Relaxed crystal structures

HfTe6Cl6 (Pbcm), relaxed in r2SCAN+rVV10:
{"group": "Pbcm", "cell": {"a": 10.937, "b": 10.928, "c": 13.168}, "sites": [["Hf", "4d", 0.2373, 0.2018, 0.25], ["Te", "4c", 0.516, 0.25, 0], ["Te", "4d", 0.2297, 0.7636, 0.25], ["Te", "8e", 0.1144, 0.6296, 0.5255], ["Te", "8e", 0.3208, 0.5984, 0.1011], ["Cl", "4d", 0.0678, 0.0578, 0.25], ["Cl", "4d", 0.4127, 0.337, 0.25], ["Cl", "8e", 0.1435, 0.1708, 0.6183], ["Cl", "8e", 0.3415, 0.0747, 0.1199]]}

K2HfTe3 (P63/mcm), relaxed in r2SCAN+rVV10:
{"group": "P6_3/mcm", "cell": {"a": 8.179, "c": 7.266}, "sites": [["K", "4d", "1/3", "2/3", 0], ["Hf", "2b", 0, 0, 0], ["Te", "6g", 0.2786, 0, 0.25]]}

Cs3HfTe3I (P63), relaxed in r2SCAN+rVV10:
{"group": "P6_3", "cell": {"a": 10.921, "c": 6.895}, "sites": [["Hf", "2a", 0, 0, 0.266], ["Te", "6c", 0.2188, 0.0073, -0.0027], ["Cs", "6c", 0.6012, -0.0149, -0.0051], ["I", "2b", "1/3", "2/3", 0.2848]]}

K4HfTe3Br2 (Cmcm), relaxed in r2SCAN+rVV10:
{"group": "Cmcm", "cell": {"a": 23.406, "b": 8.076, "c": 7.393}, "sites": [["Hf", "4a", 0, 0, 0], ["K", "8e", 0.2005, 0, 0], ["K", "8e", 0.3976, 0, 0], ["Te", "4c", 0, 0.28, 0.25], ["Te", "8g", 0.0837, 0.8595, 0.25], ["Br", "8g", 0.2019, 0.334, 0.25]]}

K4HfTe3Cl2 (Cmcm), relaxed in r2SCAN+rVV10:
{"group": "Cmcm", "cell": {"a": 22.889, "b": 7.923, "c": 7.327}, "sites": [["Hf", "4a", 0, 0, 0], ["K", "8e", 0.2053, 0, 0], ["K", "8e", 0.3917, 0, 0], ["Te", "4c", 0, 0.2867, 0.25], ["Te", "8g", 0.0861, 0.8591, 0.25], ["Cl", "8g", 0.2037, 0.3286, 0.25]]}

K5HfTe3Cl3 (P21/m), relaxed in r2SCAN+rVV10:
{"group": "P2_1/m", "cell": {"a": 9.145, "b": 7.357, "c": 13.604, "beta": 120.33}, "sites": [["Hf", "2a", 0, 0, 0], ["K", "2b", 0.5, 0, 0], ["K", "4f", -0.0009, 0.0006, 0.3427], ["K", "4f", 0.5163, 0.0012, 0.3453], ["Te", "2e", 0.1443, 0.25, 0.1923], ["Te", "2e", 0.714, 0.25, 0.9016], ["Te", "2e", 0.1396, 0.25, 0.9026], ["Cl", "2e", 0.6734, 0.25, 0.2315], ["Cl", "2e", 0.1662, 0.25, 0.5558], ["Cl", "2e", 0.6687, 0.25, 0.5568]]}

K4HfTe3Cl2 (C2/m), relaxed in r2SCAN+rVV10:
{"group": "C2/m", "cell": {"a": 7.688, "b": 13.327, "c": 38.487, "beta": 93.65}, "sites": [["K", "2a", 0, 0, 0], ["Hf", "4g", 0, 0.3305, 0], ["Te", "4i", 0.3894, 0, 0.0418], ["Te", "8j", 0.825, 0.1886, 0.0435], ["K", "4i", 0.7024, 0, 0.1047], ["K", "8j", 0.7032, 0.3502, 0.1046], ["Te", "4i", 0.0168, 0, 0.1672], ["Te", "8j", 0.5808, 0.1891, 0.1658], ["K", "4i", 0.408, 0, 0.209], ["Hf", "8j", 0.4047, 0.3319, 0.2092], ["Te", "4i", 0.7962, 0, 0.2519], ["Te", "8j", 0.2314, 0.1877, 0.2522], ["K", "4i", 0.1199, 0, 0.314], ["K", "8j", 0.0995, 0.3405, 0.3139], ["Cl", "4i", 0.4552, 0, 0.362], ["Cl", "8j", 0.4546, 0.3332, 0.3598], ["K", "4i", 0.8064, 0, 0.407], ["K", "8j", 0.8016, 0.3317, 0.407], ["Cl", "4i", 0.1522, 0, 0.4535], ["Cl", "8j", 0.1513, 0.3337, 0.4535], ["K", "2d", 0, 0.5, 0.5], ["K", "4h", 0, 0.1667, 0.5]]}

K4HfTe3Cl2 (P21/m), relaxed in r2SCAN+rVV10:
{"group": "P2_1/m", "cell": {"a": 11.695, "b": 4.296, "c": 13.505, "beta": 105.39}, "sites": [["Hf", "2e", 0.9562, 0.25, 0.8427], ["Te", "2e", 0.8856, 0.25, 0.0471], ["Te", "2e", 0.046, 0.25, 0.6764], ["Te", "2e", 0.2149, 0.25, 0.2259], ["K", "2e", 0.3569, 0.25, 0.0383], ["K", "2e", 0.5532, 0.25, 0.6491], ["K", "2e", 0.7228, 0.25, 0.2429], ["K", "2e", 0.1664, 0.25, 0.4672], ["Cl", "2e", 0.4641, 0.25, 0.8527], ["Cl", "2e", 0.6356, 0.25, 0.4441]]}
